Trigonal Hf5Ti2N3 from first principles

This crystal was derived from Hf5Al2N3 (R-3m; itself a constructed crystal) by replacing Al by Ti.

Our DFT code relaxed the cell in r2SCAN, with our DFT code's soft PAW datasets, plane waves to 500 eV, Gaussian smearing of 0.1 eV. A copy was also relaxed with PBEsol (our DFT code), the machine-learned potential PET-OMat-S and N12 (VASP).

Computing times, on virtual CPUs of a shared AMD EPYC server
Method | k-points | One run
r2SCAN (our DFT code) | 12×12×12 | 2.7 min on 2 CPUs
PBEsol (our DFT code) | 12×12×12 | 1.7 min on 2 CPUs
N12 (VASP) | 12×12×12 | not given
r2SCAN (our DFT code, second run) | 12×12×12 | 95 s on 2 CPUs
PET-OMat-S | n/a | under 1 s on 1 CPU
PBEsol+DMFT (w2dynamics) | 12×12×12 | not given
One run is the wall time to compute the 10-atom cell from scratch, at fixed geometry with those k-points, plus any analysis of its bands, orbitals and charges, which differs between methods. DMFT's k-points and times are for primitive cells, which can have fewer atoms, and one run covers its bands and all the iterations of its loop.

N12 is a nonseparable gradient functional of the Minnesota family, fitted to molecules and solids. The density of states is a broadened average over interpolated bands, and can be 20% or more from the value at the Fermi level itself.

data_Hf5Ti2N3
_symmetry_space_group_name_H-M 'R-3m'
_symmetry_Int_Tables_number 166
_cell_length_a 3.164
_cell_length_b 3.164
_cell_length_c 52.764
_cell_angle_alpha 90
_cell_angle_beta 90
_cell_angle_gamma 120
loop_
_atom_site_label
_atom_site_fract_x
_atom_site_fract_y
_atom_site_fract_z
N1 0 0 0.5
N2 0 0 0.3575
Ti1 0 0 0.0957
Hf1 0 0 0
Hf2 0 0 0.1917
Hf3 0 0 0.2827

At 0 K, PET-OMat-S finds no imaginary vibration in a supercell of 40 atoms.

Property | Method and value
Formation energy (eV/atom) | r2SCAN gives −1.150, PBEsol gives −1.120, PET-OMat-S gives −1.089, N12 gives −1.005
Volume per atom (Å³) | r2SCAN gives 15.25, PBEsol gives 14.93, PET-OMat-S gives 15.41, N12 gives 14.79
Bulk modulus (GPa) | PET-OMat-S gives 150
Density of states at E_F (states/eV per atom) | r2SCAN gives 0.60, PBEsol gives 0.66, N12 gives 0.68

It has no band gap in r2SCAN, and the states at the Fermi level are mainly Ti d and Hf d. Dynamical mean-field theory (PBEsol+DMFT in w2dynamics; U = 4.6 eV and J = 0.57 eV on Ti d; a static U of 6 eV on N p) describes the paramagnet at 600 K. Such results depend on U and J, and some true Mott insulators stay metals. The paramagnet is a Fermi liquid. It has a mass enhancement of 1.1 and no large unscreened d moment.